Relaxed structures: amorphous SiO2/HfO2 with an oxide layer of 75% In and 25% Sc

Each slab has the added oxide between SiO2 below and HfO2 above. Learned potentials melted, quenched and relaxed it. DFT then relaxed only its middle, for up to 12 steps.

A slab (Hf24In6O108Sc2Si24), relaxed in r2SCAN:
164
Lattice="10.5 0 0 0 10.5 0 0 0 29" pbc="T T F"
O 1.223 1.496 5.324
O 0.797 4.043 5.317
O 8.543 4.627 5.293
O 10.306 6.548 5.315
O 3.434 2.932 5.609
O 5.775 4.204 5.554
O 0.224 9.252 5.653
Si 10.056 5 5.798
Si 1.808 2.898 5.933
Si 1.114 0.074 6.106
Si 7.151 4.893 6.117
O 6.842 6.506 6.149
O 2.092 7.518 6.145
Si 0.482 7.724 6.197
O 2.669 10.062 6.159
Si 4.738 3.371 6.511
O 4.549 8.046 6.455
Si 3.081 8.616 6.793
Si 5.918 7.465 7.086
O 5.706 2.26 7.282
O 10.038 4.964 7.429
O 0.391 0.531 7.474
O 1.788 3.089 7.571
O 7.397 4.171 7.564
O 6.677 8.809 7.568
O 8.363 1.619 7.659
O 4.088 4.281 7.708
O 0.072 7.45 7.773
Si 7.131 2.637 8.048
Si 9.507 0.617 8.281
Si 2.647 4.184 8.443
O 1.87 5.605 8.433
O 5.611 6.534 8.379
O 2.691 8.867 8.358
O 8.942 9.605 8.386
Si 0.286 5.98 8.453
Si 7.537 9.067 8.914
O 7.688 7.558 9.594
O 7.119 2.731 9.691
Si 6.283 6.75 9.816
O 9.616 0.934 9.902
O 2.882 3.561 9.863
O 10.19 5.761 9.897
Si 2.703 9.311 9.94
O 6.741 9.953 10.01
O 1.799 0.105 10.433
O 4.163 9.921 10.366
O 6.235 5.339 10.554
O 5.38 7.722 10.735
O 2.227 8.009 10.741
Si 5.533 9.317 10.935
Si 7.673 3.035 11.188
O 8.986 3.987 11.348
Si 2.676 3.785 11.427
Si 10.204 5.08 11.367
Si 9.45 0.707 11.534
O 1.216 4.46 11.653
Si 1.813 0.961 11.825
O 8.071 1.592 11.885
O 3.949 4.668 11.913
O 2.756 2.272 11.969
Si 5.547 4.928 11.984
O 0.294 1.449 12.099
O 6.466 3.558 12.193
O 10.059 6.3 12.382
In 1.271 7.418 12.357
O 9.268 9.854 12.389
O 5.868 9.496 12.5
O 2.379 0.045 13.054
O 5.987 5.985 13.105
In 6.48 0.579 13.61
O 2.652 6.738 13.937
In 6.656 7.66 14.12
O 0.766 8.415 14.144
Si 2.939 0.661 14.459
O 4.54 0.861 14.507
O 6.949 2.285 14.523
O 4.888 4.216 14.604
In 9.501 9.46 14.575
Sc 6.933 4.345 14.656
O 7.335 9.521 14.849
O 2.431 2.153 14.904
O 7.893 6.184 14.927
Si 1.493 7.21 15.033
O 0.491 5.989 15.167
O 9.722 0.869 15.412
In 4.067 6.017 15.432
O 8.797 3.825 15.727
O 5.279 7.803 15.677
O 2.273 10.307 15.687
Hf 4.649 2.595 15.937
Sc 0.943 1.504 16.17
In 8.044 1.83 16.286
Hf 9.376 5.612 16.253
O 2.397 7.612 16.32
O 9.569 8.273 16.385
O 6.022 1.04 16.709
O 6.188 3.771 16.671
O 3.446 4.579 16.787
Hf 6.048 9.386 16.992
O 3.542 2.081 17.527
Hf 2.387 9.267 17.518
O 0.737 0.078 17.697
O 0.48 5.311 17.733
O 7.934 10.285 17.729
O 0.721 2.626 17.796
O 7.963 5.679 17.776
O 4.255 9.788 17.822
Hf 9.678 9.226 18.109
Hf 2.16 4.056 18.206
O 8.326 2.529 18.339
O 6.583 8.108 18.349
Hf 6.93 3.99 18.463
O 1.087 8.191 18.599
Hf 4.189 1.238 19.296
O 5.879 2.461 19.328
Hf 7.502 1.005 19.392
Hf 0.905 1.344 19.419
Hf 0.432 6.423 19.421
Hf 7.553 6.778 19.431
O 9.261 7.873 19.456
O 2.424 0.017 19.675
O 2.473 2.603 19.715
O 9.489 0.265 19.784
O 2.142 5.323 19.755
O 6.169 5.281 19.779
O 5.829 10.497 19.841
O 9.286 5.344 19.947
O 0.622 1.258 21.497
O 4.128 1.254 21.491
O 7.633 1.255 21.492
O 0.631 6.51 21.506
O 4.138 6.509 21.497
O 7.632 6.508 21.501
O 0.629 3.984 21.695
O 4.132 3.981 21.682
O 7.631 3.98 21.691
O 0.627 9.23 21.698
O 4.128 9.229 21.691
O 7.631 9.227 21.693
Hf 2.382 5.1 21.981
Hf 5.882 5.098 21.979
Hf 9.379 5.099 21.987
Hf 2.378 10.347 21.98
Hf 5.88 10.343 21.974
Hf 9.378 10.347 21.981
Hf 0.628 2.511 23.081
Hf 4.13 2.512 23.073
Hf 7.629 2.507 23.078
Hf 0.629 7.763 23.091
Hf 4.131 7.76 23.084
Hf 7.63 7.76 23.087
O 2.378 1.219 23.448
O 5.881 1.215 23.443
O 9.375 1.216 23.454
O 2.383 3.66 23.503
O 5.877 3.657 23.504
O 9.377 3.659 23.511
O 2.388 6.468 23.456
O 5.881 6.465 23.457
O 9.379 6.467 23.463
O 2.379 8.911 23.511
O 5.879 8.909 23.507
O 9.377 8.911 23.515

A slab (Hf24In6O108Sc2Si24), relaxed in r2SCAN:
164
Lattice="10.5 0 0 0 10.5 0 0 0 29" pbc="T T F"
O 4.267 8.167 5.319
O 4.216 2.88 5.447
O 5.078 5.465 5.372
O 3.462 0.288 5.561
O 1.594 2.156 5.841
O 9.48 2.924 5.759
O 6.843 3.628 5.811
Si 5.203 6.975 5.998
O 1.657 8.867 5.958
Si 3.172 1.799 6.118
Si 5.261 3.991 6.072
O 6.788 7.422 6.1
Si 3.259 9.254 6.069
O 10.28 0.239 6.194
O 8.656 5.58 6.281
O 9.494 8.159 6.33
Si 0.085 1.847 6.39
Si 8.335 3.964 6.386
Si 0.212 9.227 6.681
Si 8.275 7.118 6.762
O 4.516 6.729 7.437
O 3.715 9.208 7.639
O 3.427 1.845 7.729
O 4.916 3.97 7.684
O 0.013 2.103 7.991
O 8.313 3.641 7.966
O 0.502 9.185 8.3
O 8.092 7.309 8.382
Si 3.869 7.798 8.437
Si 4.4 2.756 8.658
Si 9.313 2.744 8.86
O 2.362 7.375 8.865
O 5.733 1.923 9.053
O 4.89 8.204 9.592
O 8.262 1.709 9.701
Si 0.152 9.371 9.866
O 9.947 3.667 10.013
Si 8.417 7.471 9.955
Si 6.735 1.335 10.14
O 9.121 8.925 10.095
O 3.85 3.039 10.177
O 1.194 5.598 10.164
Si 1.866 7.026 10.346
O 6.521 10.241 10.341
O 0.586 0.291 10.452
O 9.186 6.175 10.492
Si 5.923 8.766 10.68
Si 10.311 5.032 10.806
O 7.067 7.65 10.812
O 0.937 8.264 10.791
O 3.101 7.096 11.37
O 6.069 2.042 11.559
Si 4.374 2.545 11.668
O 5.092 8.798 12.062
In 1.464 0.227 12.26
O 3.503 1.282 12.264
O 0.112 4.846 12.337
Si 3.719 8.05 12.497
O 4.361 3.721 12.739
O 2.858 9.295 13.117
O 0.461 1.725 13.354
In 7.089 2.16 13.744
O 3.944 6.978 13.68
In 10.41 3.645 13.903
O 8.348 3.715 13.915
O 0.358 9.792 13.887
In 3.921 0.418 14.291
O 8.755 0.807 14.447
Sc 4.169 4.27 14.608
Si 0.043 0.752 14.706
O 5.844 0.888 14.731
O 5.965 7.859 14.825
O 1.561 6.825 14.898
O 6.048 3.676 15.065
Si 4.456 7.44 15.14
O 1.97 0.643 15.234
O 2.08 4.17 15.235
In 1.485 8.8 15.378
O 10.161 5.008 15.539
O 3.94 2.409 15.637
Sc 7.871 4.598 15.713
Si 1.206 5.521 15.741
O 3.765 8.828 15.749
O 0.116 2.176 15.809
O 4.369 6.013 15.923
O 7.891 6.525 15.856
O 7.685 9.332 15.864
Si 8.334 0.294 16.009
Si 7.055 7.87 16.016
O 10.003 10.355 16.194
O 7.781 1.998 16.37
Hf 2.136 2.306 16.537
Hf 5.701 2.373 16.788
O 1.42 5.763 17.346
O 6.212 4.351 17.424
O 6.171 7.825 17.426
O 1.098 8.479 17.441
O 5.731 0.429 17.509
O 3.017 0.639 17.679
O 8.729 4.188 17.721
O 8.371 0.32 17.81
Hf 9.533 2.271 17.802
O 3.505 3.94 17.799
O 0.87 3.198 18.026
Hf 4.582 5.685 17.991
O 8.88 7.684 18.034
Hf 4.455 9.409 17.954
In 9.914 5.877 18.132
O 3.657 7.526 18.05
Hf 9.967 9.427 18.27
O 0.248 0.855 18.595
O 6.129 2.39 18.987
Hf 1.964 7.547 19.238
Hf 6.978 0.527 19.308
Hf 2.087 4.203 19.309
Hf 7.23 4.161 19.264
Hf 7.257 7.624 19.328
Hf 2.004 0.511 19.426
O 6.028 5.915 19.401
O 5.908 9.3 19.466
O 8.595 2.393 19.67
O 0.791 5.902 19.703
O 3.295 9.41 19.705
O 3.35 5.775 19.751
O 8.477 5.827 19.811
O 0.762 9.171 19.779
O 8.452 9.401 19.84
O 2.829 2.34 19.876
O 2.084 0.6 21.448
O 7.333 0.597 21.449
O 2.084 4.098 21.45
O 2.083 7.599 21.448
O 7.334 7.595 21.448
O 7.331 4.099 21.45
O 4.611 0.6 21.649
O 9.864 0.596 21.648
O 4.611 4.102 21.648
O 9.861 4.094 21.649
O 4.612 7.6 21.646
O 9.862 7.597 21.646
Hf 8.751 2.345 21.934
Hf 3.501 2.35 21.933
Hf 8.751 5.846 21.933
Hf 3.5 5.851 21.933
Hf 3.501 9.349 21.933
Hf 8.752 9.348 21.933
Hf 0.84 0.595 23.036
Hf 6.086 0.598 23.035
Hf 0.837 4.094 23.036
Hf 6.086 4.099 23.037
Hf 0.836 7.595 23.035
Hf 6.089 7.598 23.035
O 2.135 2.347 23.406
O 7.381 2.347 23.405
O 2.135 5.849 23.407
O 7.385 5.85 23.407
O 2.135 9.347 23.406
O 7.384 9.35 23.405
O 10.194 2.345 23.461
O 4.941 2.351 23.461
O 10.194 5.846 23.458
O 4.944 5.852 23.46
O 4.943 9.348 23.46
O 10.194 9.345 23.46

A slab (Hf24In6O108Sc2Si24), relaxed in r2SCAN:
164
Lattice="10.5 0 0 0 10.5 0 0 0 29" pbc="T T F"
O 6.141 0.869 5.314
O 4.824 8.987 5.435
O 6.362 3.542 5.541
O 5.346 5.989 5.493
O 8.602 1.873 5.601
O 3.577 0.885 5.935
Si 7.016 2.098 5.941
Si 4.957 0.007 6.043
O 0.947 1.643 6.075
O 10.083 3.88 6.064
O 9.335 6.486 6.125
Si 5.143 7.518 6.102
O 1.465 5.712 6.169
Si 9.977 2.309 6.41
Si 5.979 4.816 6.471
Si 10.425 5.354 6.621
O 6.708 7.78 6.583
O 1.809 9.721 6.727
Si 2.174 0.802 6.755
Si 7.979 6.825 7.001
O 3.753 7.246 6.966
O 7.331 5.355 7.19
Si 2.366 6.455 7.32
O 6.782 2.084 7.554
O 5.356 10.391 7.64
O 5.014 4.557 7.751
O 1.222 7.476 7.865
O 9.706 1.882 7.957
Si 1.21 9.049 8.075
O 10.347 5.186 8.236
O 8.545 7.534 8.32
O 10.334 9.829 8.35
Si 6.513 0.741 8.411
O 2.41 1.189 8.351
O 2.702 5.34 8.447
O 7.905 10.429 8.43
Si 9.359 0.531 8.791
Si 4.13 4.897 9.068
O 2.173 9.332 9.357
O 4.794 6.3 9.672
Si 2.41 0.386 9.753
Si 10.254 5.25 9.829
O 6.07 0.802 9.941
Si 8.409 7.383 9.922
O 0.95 6.304 10.183
O 6.919 7.747 10.218
O 8.817 5.857 10.271
O 9.206 0.928 10.351
O 3.932 3.976 10.413
O 3.659 0.699 10.642
O 4.765 8.878 10.633
O 1.206 0.85 10.699
Si 5.435 7.383 10.721
O 10.427 3.956 10.791
O 9.361 8.299 10.894
Si 5.062 10.468 10.921
Si 10.345 0.956 11.473
Si 1.537 6.593 11.626
Si 3.414 4.331 11.943
O 3.004 5.974 11.906
O 1.244 8.124 12.069
O 5.627 6.805 12.193
O 2.052 3.518 12.284
Si 10.157 8.531 12.281
O 5.481 0.304 12.386
Si 0.43 3.739 12.368
O 10.322 2.166 12.501
O 10.072 10.172 12.508
O 0.573 5.675 12.586
O 4.35 4.215 13.271
O 9.686 7.846 13.681
In 4.781 6.364 13.945
O 10.429 4.005 14.003
O 7.346 9.256 14.002
O 7.49 1.625 14.122
Sc 8.791 0.241 14.209
In 5.551 10.272 14.252
O 4.234 8.438 14.496
Hf 0.448 6.092 14.611
O 1.914 7.366 15.107
In 4.332 3.143 15.252
O 6.401 6.8 15.255
Hf 8.118 7.915 15.276
O 9.765 1.442 15.531
O 2.443 2.237 15.518
In 7.926 2.973 15.532
O 9.274 6.226 15.616
Si 3.05 8.441 15.612
O 5.173 1.125 15.705
Hf 0.606 2.932 15.686
O 4.018 5.367 15.817
O 6.197 4.049 15.883
O 1.404 4.885 15.936
O 2.533 9.934 15.867
O 8.937 9.612 16.043
O 9.494 3.889 16.666
Hf 5.917 5.737 16.957
O 3.607 7.725 17.026
Hf 2.692 0.752 17.343
Hf 2.556 5.884 17.341
O 7.784 7.342 17.337
O 7.72 1.975 17.371
Hf 9.168 0.507 17.514
O 0.746 1.714 17.544
O 4.076 2.426 17.492
O 0.64 6.821 17.636
Sc 5.82 1.101 17.682
Hf 9.295 5.764 17.727
O 7.364 4.995 18.143
O 7.239 10.158 18.186
O 4.355 10.381 18.218
O 4.458 5.24 18.309
O 1.877 9.731 18.513
O 2.09 4.327 18.567
O 9.621 9.532 18.79
In 4.02 8.543 19.044
In 7.828 3.232 19.114
Hf 0.7 8.28 19.082
Hf 7.712 8.451 19.051
Hf 0.638 2.998 19.157
Hf 3.976 3.442 19.151
O 9.756 4.447 19.186
O 9.421 1.797 19.526
O 5.835 2.338 19.477
O 2.46 7.159 19.538
O 5.907 7.591 19.453
O 2.469 2.003 19.604
O 9.324 7.13 19.553
O 0.662 3.158 21.224
O 4.156 3.161 21.222
O 7.664 3.158 21.22
O 0.661 8.408 21.218
O 4.156 8.41 21.218
O 7.664 8.408 21.216
O 0.665 0.631 21.413
O 4.164 0.635 21.412
O 7.665 0.633 21.414
O 0.667 5.88 21.414
O 4.164 5.884 21.413
O 7.666 5.882 21.408
Hf 9.416 1.749 21.706
Hf 2.414 1.752 21.706
Hf 5.915 1.75 21.704
Hf 2.414 7.001 21.705
Hf 5.916 7 21.7
Hf 9.417 6.999 21.701
Hf 0.665 4.415 22.807
Hf 4.164 4.417 22.805
Hf 7.666 4.416 22.801
Hf 0.664 9.663 22.803
Hf 4.163 9.666 22.803
Hf 7.665 9.662 22.801
O 2.416 0.316 23.232
O 5.914 0.314 23.231
O 9.415 0.313 23.233
O 2.413 3.125 23.178
O 5.914 3.125 23.172
O 9.415 3.122 23.176
O 2.417 5.567 23.235
O 5.918 5.566 23.228
O 9.414 5.565 23.23
O 2.412 8.374 23.174
O 5.915 8.374 23.168
O 9.414 8.371 23.171

A slab (Hf24In6O108Sc2Si24), relaxed in r2SCAN:
164
Lattice="10.5 0 0 0 10.5 0 0 0 29" pbc="T T F"
O 1.266 4.502 5.282
O 0.423 7.21 5.391
O 9.204 5.132 5.459
O 2.024 1.841 5.608
O 6.231 4.824 5.647
O 7.524 7.031 5.716
O 1.295 9.807 5.676
Si 0.225 5.643 5.847
O 9.134 9.117 5.831
O 6.347 9.361 5.797
O 3.734 3.728 5.992
Si 2.143 3.384 6.112
Si 7.704 5.474 6.054
Si 0.193 8.676 6.116
O 3.873 10.435 6.2
Si 2.305 0.413 6.341
Si 7.675 8.526 6.278
Si 4.957 4.532 6.676
Si 5.14 9.681 6.873
O 4.251 5.845 7.314
O 0.579 5.734 7.441
O 7.866 5.01 7.603
O 4.654 8.32 7.612
O 1.551 3.405 7.653
O 0.396 8.59 7.707
O 2.048 0.667 7.925
O 5.615 3.677 7.893
O 7.579 8.41 7.903
O 5.914 10.472 8.074
O 7.849 2.363 8.342
Si 7.139 3.821 8.422
Si 4.088 7.032 8.402
Si 1.022 4.642 8.565
O 2.556 7.418 8.752
Si 7.001 9.549 8.898
Si 1.189 8.236 9.056
O 10.377 1.404 9.203
O 8.302 10.41 9.223
Si 1.325 0.672 9.382
Si 8.753 1.44 9.378
O 10.236 4.667 9.585
O 2.222 4.797 9.682
O 4.854 6.529 9.683
O 0.282 7.265 9.925
O 1.328 9.621 9.871
O 6.982 4.282 10.014
O 6.286 8.912 10.172
O 4.409 0.311 10.513
Si 9.973 6.024 10.522
O 8.389 6.368 10.465
O 2.12 1.394 10.62
O 8.337 1.823 10.86
O 3.869 3.165 10.947
Si 5.162 9.524 11.14
Si 3.63 1.583 11.228
Si 2.738 4.343 11.163
Si 7.328 5.362 11.195
Si 4.623 6.672 11.265
O 4.255 8.245 11.576
O 3.468 5.674 11.791
O 6.076 6.266 11.819
O 10.46 5.867 12.047
O 1.633 3.79 12.208
O 6.042 10.066 12.406
Si 8.453 1.75 12.462
O 8.002 4.889 12.573
O 9.628 2.802 12.748
O 4.228 1.393 12.772
O 6.893 2.078 12.914
O 9.01 7.974 13.029
O 8.768 0.308 13.136
Si 5.747 0.996 13.255
Si 0.584 3.192 13.324
Hf 9.29 6.021 13.643
Sc 7.159 8.596 13.732
O 1.217 1.865 13.937
In 9.968 9.439 14.08
O 0.155 4.382 14.447
O 5.283 8.29 14.395
O 7.455 6.697 14.632
O 5.943 0.427 14.739
In 5.125 6.539 15.4
O 10.221 7.002 15.422
O 8.182 9.31 15.422
O 0.984 9.533 15.379
O 5.467 4.596 15.582
In 1.39 1.084 15.803
In 4.35 9.584 15.75
O 3.479 0.886 15.993
O 7.555 2.372 16.124
O 3.251 7.743 16.068
Hf 7.364 0.463 16.362
O 2.182 3.309 16.486
Hf 0.391 4.127 16.543
In 8.235 7.28 16.484
Hf 1.321 7.709 16.567
O 10.238 2.208 16.651
Hf 6.755 3.989 16.882
O 8.588 5.091 17.037
O 6.105 7.204 17.172
O 5.772 10.204 17.266
O 1.45 5.801 17.366
Hf 3.393 2.256 17.683
O 8.601 0.213 17.948
O 5.443 2.465 17.875
O 1.854 0.957 17.952
O 1.146 8.706 18.234
O 9.096 7.425 18.343
O 5.66 4.881 18.489
Sc 9.653 1.93 18.576
O 0.051 3.89 18.641
O 7.849 3.481 19.027
O 3.137 3.567 19.145
Hf 9 5.372 19.14
Hf 5.54 6.899 19.052
O 3.902 8.935 19.071
Hf 2.002 5.162 19.284
Hf 2.092 10.055 19.313
Hf 5.454 10.202 19.273
In 8.796 9.201 19.404
O 6.717 8.671 19.505
Hf 5.953 3.208 19.664
O 0.14 0.633 19.84
O 3.785 0.954 19.75
O 3.631 6.262 19.767
O 6.802 1.217 19.887
O 0.236 6.106 19.899
O 7.255 6.15 19.891
O 1.929 4.841 21.447
O 8.928 4.837 21.448
O 1.923 10.087 21.447
O 5.432 4.833 21.45
O 5.43 10.084 21.452
O 8.92 10.087 21.45
O 1.929 2.112 21.649
O 1.927 7.364 21.633
O 5.426 7.358 21.641
O 8.924 7.361 21.637
O 5.429 2.108 21.656
O 8.927 2.112 21.651
Hf 0.176 0.997 21.936
Hf 3.677 0.997 21.943
Hf 7.178 0.995 21.944
Hf 0.175 6.247 21.925
Hf 3.674 6.245 21.931
Hf 7.176 6.242 21.931
Hf 1.929 3.583 23.033
Hf 5.43 3.58 23.038
Hf 8.93 3.583 23.035
Hf 1.925 8.828 23.026
Hf 5.427 8.825 23.031
Hf 8.925 8.826 23.029
O 0.178 4.872 23.398
O 3.676 4.871 23.403
O 7.181 4.87 23.405
O 0.172 10.117 23.401
O 3.671 10.116 23.405
O 7.174 10.114 23.411
O 0.18 2.431 23.464
O 3.678 2.431 23.47
O 7.18 2.429 23.472
O 0.176 7.676 23.453
O 3.673 7.676 23.457
O 7.175 7.674 23.457

A slab (Hf24In6O108Sc2Si24), relaxed in r2SCAN:
164
Lattice="10.5 0 0 0 10.5 0 0 0 29" pbc="T T F"
O 4.432 2.27 5.195
O 1.666 3.479 5.312
O 6.175 0.134 5.48
O 9.395 3.806 5.539
O 7.003 2.709 5.613
Si 5.783 1.675 5.922
Si 3.135 2.977 5.928
O 8.606 9.774 5.864
O 6.801 7.912 6.137
O 7.207 5.324 6.155
O 0.163 8.031 6.187
Si 0.353 3.848 6.263
Si 7.929 3.869 6.265
Si 7.053 9.508 6.306
O 0.58 0.2 6.42
O 3.737 4.37 6.493
O 2.503 6.864 6.639
Si 10.016 9.482 6.603
O 2.725 1.775 6.933
O 0.433 5.36 6.88
Si 6.63 6.561 7.042
Si 0.928 6.899 7.093
Si 3.577 5.791 7.239
O 5.041 6.431 7.33
Si 1.262 1.297 7.423
O 0.365 2.667 7.41
O 5.627 1.62 7.556
O 8.175 3.65 7.852
O 6.676 9.743 7.879
O 9.646 9.429 8.171
O 7.392 6.573 8.486
Si 6.426 0.661 8.614
O 0.65 7.372 8.648
O 2.892 5.455 8.67
O 1.536 0.612 8.852
O 7.923 1.244 8.877
Si 8.145 2.841 9.248
Si 10.179 8.447 9.364
Si 7.607 7.035 10.008
O 5.821 0.483 10.1
O 9.472 3.128 10.065
O 6.787 3.339 10.079
O 9.108 7.557 10.168
Si 3.065 5.263 10.263
Si 1.697 10.356 10.297
O 4.691 5.059 10.356
O 2.939 9.288 10.375
O 6.71 8.278 10.545
O 0.394 9.387 10.454
In 0.727 2.71 10.884
O 2.282 4.024 10.928
Si 6.118 4.558 10.918
O 7.232 5.754 10.924
O 2.5 6.637 10.966
O 1.763 1.033 11.361
Si 3.029 8.08 11.467
Si 5.968 0.838 11.678
O 4.555 7.707 11.831
O 4.718 1.749 11.993
Si 6 8.349 11.99
O 7.39 1.485 12.259
O 5.807 4.265 12.5
O 5.877 9.897 12.521
O 10.048 2.035 12.636
O 2.358 8.678 12.829
Si 8.763 1.08 13.048
O 6.786 7.515 13.142
O 8.822 10.001 13.184
In 4.112 2.811 13.53
O 10.049 7.268 13.468
O 0.358 4.673 13.8
In 6.246 5.576 14.004
Sc 8.527 8.289 14.151
Si 0.463 6.229 14.258
O 2.049 6.609 14.335
O 2.252 2.282 14.37
Hf 0.319 2.803 14.449
Si 2.582 8.145 14.358
O 8.904 1.687 14.653
O 4.149 8.086 14.717
O 7.983 5.822 14.949
O 4.659 1.11 14.971
O 5.23 3.847 15.004
In 5.435 9.61 15.206
O 1.724 9.094 15.435
O 7.013 8.394 15.665
Sc 2.534 0.663 15.793
Hf 6.173 2.216 15.94
O 0.007 6.492 15.852
O 7.314 0.58 16
O 0.375 1.223 16.019
O 9.431 9.557 15.968
Si 9.072 0.682 16.066
O 10.331 3.758 16.217
Hf 8.892 5.258 16.548
O 7.546 3.5 16.593
O 3.961 9.944 16.836
Hf 0.296 8.344 17.029
O 2.412 1.946 17.361
O 9.095 1.418 17.62
In 7.423 8.304 17.681
O 5.555 1.984 17.843
O 9.229 7.155 17.766
Hf 0.414 2.656 17.851
O 2.002 7.627 17.923
O 7.37 5.631 17.97
O 5.486 7.517 17.957
Hf 3.816 8.514 18.198
Hf 3.658 3.044 18.483
Hf 7.225 3.514 18.634
O 9.412 4.191 18.554
O 5.15 4.385 18.639
O 10.292 9.565 18.567
O 1.966 4.129 18.676
O 7.306 10.004 18.916
Hf 9.188 0.417 19.46
In 1.992 6.05 19.469
Hf 5.794 6.101 19.494
Hf 5.66 0.6 19.556
Hf 8.932 5.956 19.583
O 4.335 9.705 19.61
O 0.112 1.855 19.715
O 7.398 1.889 19.937
O 3.877 6.907 19.883
O 4.053 1.979 20.004
O 0.215 6.848 20.015
O 7.416 7.322 19.988
O 7.315 4.697 20.202
O 2.115 0.675 21.643
O 5.616 0.679 21.643
O 9.123 0.675 21.644
O 2.114 5.925 21.644
O 5.613 5.928 21.642
O 9.122 5.926 21.644
O 2.114 3.203 21.839
O 5.611 3.206 21.836
O 9.112 3.203 21.841
O 2.111 8.453 21.843
O 5.611 8.455 21.84
O 9.108 8.452 21.842
Hf 0.363 2.09 22.127
Hf 3.862 2.092 22.127
Hf 7.361 2.093 22.128
Hf 0.36 7.34 22.13
Hf 3.86 7.343 22.129
Hf 7.359 7.342 22.13
Hf 2.114 4.677 23.228
Hf 5.612 4.678 23.227
Hf 9.115 4.677 23.228
Hf 2.112 9.928 23.229
Hf 5.612 9.928 23.228
Hf 9.112 9.926 23.229
O 0.364 0.72 23.601
O 3.861 0.722 23.599
O 7.364 0.722 23.598
O 0.364 5.971 23.603
O 3.862 5.973 23.601
O 7.363 5.971 23.599
O 0.363 3.531 23.651
O 3.864 3.531 23.653
O 7.36 3.532 23.652
O 0.359 8.78 23.653
O 3.862 8.782 23.654
O 7.357 8.781 23.656

A slab (Hf24In6O108Sc2Si24), relaxed in r2SCAN:
164
Lattice="10.5 0 0 0 10.5 0 0 0 29" pbc="T T F"
O 7.487 4.775 5.21
O 4.785 4.361 5.319
O 6.222 2.207 5.482
O 9.976 4.324 5.643
O 2.153 3.563 5.679
O 9.567 6.902 5.675
Si 6.265 3.812 5.768
O 1.538 8.068 5.895
O 0.274 1.742 5.969
Si 8.825 5.439 5.973
O 6.051 10.086 6.042
O 8.296 1.01 6.136
O 9.984 9.557 6.064
Si 0.625 3.317 6.213
Si 3.409 4.463 6.202
O 2.889 5.972 6.224
O 4.306 8.141 6.299
Si 10.488 8.053 6.413
Si 6.728 1.001 6.466
Si 9.77 0.587 6.557
Si 2.859 7.511 6.664
Si 5.507 8.925 7.045
O 6.395 3.799 7.389
O 8.242 5.737 7.459
O 6.797 7.999 7.483
O 3.838 4.085 7.736
O 0.604 3.731 7.768
O 6.477 1.127 8.094
O 0.049 7.833 8.065
O 9.853 0.628 8.164
O 2.609 7.785 8.247
Si 7.15 6.618 8.276
Si 5.287 4.387 8.398
O 4.895 9.647 8.364
O 5.663 5.964 8.464
Si 1.276 8.127 9.087
Si 5.875 0.119 9.217
Si 0.777 3.307 9.304
Si 0.326 0.549 9.45
O 1.366 1.784 9.354
O 1.147 9.679 9.567
O 5.447 3.681 9.822
O 7.598 7.096 9.772
O 9.812 3.327 10.03
O 6.978 9.693 9.973
O 1.721 4.263 10.162
O 5.149 1.088 10.271
O 1.311 7.234 10.403
O 7.529 2.18 10.546
O 9.895 0.848 10.775
Si 5.931 2.455 10.756
Si 7.186 8.306 10.789
Si 9.056 2.248 10.96
O 5.776 7.993 11.594
Si 1.993 4.293 11.771
O 8.459 8.484 11.782
O 3.543 4.525 12.044
Si 1.579 7.09 11.991
O 5.689 2.645 12.299
O 3.152 7.414 12.332
O 1.178 5.569 12.388
O 1.641 2.832 12.509
O 9.219 2.598 12.579
O 0.517 8.059 12.725
Si 4.594 8.075 12.726
O 7.468 4.668 12.76
Si 9.545 8.706 12.981
In 3.867 2.836 13.113
O 4.178 9.626 13.054
O 9.827 10.234 13.378
Sc 0.48 1.328 13.52
Si 8.232 3.507 13.595
O 5.322 7.444 14.085
O 8.827 7.84 14.227
O 2.409 0.837 14.341
In 7.39 6.025 14.251
Si 3.846 0.02 14.374
O 4.933 1.233 14.379
O 7.481 2.399 14.575
O 9.068 4.356 14.74
O 3.609 3.51 15.116
O 0.321 2.148 15.347
O 3.935 9.499 15.645
O 6.354 4.55 15.658
Hf 5.571 2.629 15.77
Hf 2.251 2.445 16.089
O 7.175 6.917 16.129
Hf 5.424 8.155 16.052
In 8.925 2.711 16.182
Hf 8.716 8.547 16.167
O 6.929 9.513 16.166
O 10.216 9.806 16.189
O 3.911 1.581 16.764
O 6.851 1.785 17.079
O 4.918 6.622 17.394
O 1.822 3.864 17.489
Hf 6.723 5.356 17.494
O 9.339 7.187 17.552
O 8.575 4.3 17.739
O 5.199 3.94 17.808
O 1.751 9.135 17.941
O 5.207 9.118 17.933
O 1.682 6.415 17.958
Hf 0.082 10.376 18.01
In 3.428 10.383 17.981
O 1.689 1.227 18.129
O 9.567 1.739 18.068
In 3.405 5.228 18.079
O 8.575 9.58 18.147
Sc 10.442 5.571 18.207
Hf 6.73 0.079 18.259
O 4.919 0.908 19.052
O 6.999 6.788 19.065
In 1.685 2.832 19.401
Hf 8.622 2.946 19.414
Hf 8.717 7.96 19.445
Hf 5.393 2.736 19.496
Hf 1.767 7.808 19.461
Hf 5.169 7.807 19.499
O 7.236 1.522 19.656
O 3.552 6.627 19.711
O 10.444 3.932 19.835
O 10.385 6.74 19.805
O 3.532 3.738 19.855
O 6.96 4.088 19.87
O 3.473 9.166 19.94
O 10.476 9.335 19.863
O 6.891 9.204 19.964
O 1.729 2.813 21.573
O 5.231 2.81 21.571
O 8.726 2.812 21.57
O 1.733 8.063 21.577
O 5.227 8.061 21.57
O 8.728 8.061 21.573
O 1.729 0.091 21.769
O 5.227 0.089 21.77
O 8.728 0.088 21.767
O 1.729 5.341 21.767
O 5.229 5.338 21.765
O 8.729 5.34 21.767
Hf 3.479 4.226 22.053
Hf 6.978 4.226 22.054
Hf 10.478 4.228 22.055
Hf 3.478 9.476 22.058
Hf 6.976 9.477 22.055
Hf 10.478 9.478 22.058
Hf 1.728 1.564 23.157
Hf 5.228 1.564 23.158
Hf 8.727 1.564 23.155
Hf 1.73 6.812 23.159
Hf 5.229 6.813 23.155
Hf 8.729 6.813 23.158
O 3.479 2.859 23.529
O 6.978 2.861 23.531
O 10.475 2.86 23.528
O 3.482 8.108 23.535
O 6.976 8.11 23.53
O 10.478 8.109 23.533
O 3.476 0.417 23.584
O 6.979 0.418 23.58
O 10.478 0.419 23.582
O 3.48 5.665 23.58
O 6.979 5.668 23.579
O 10.48 5.667 23.581
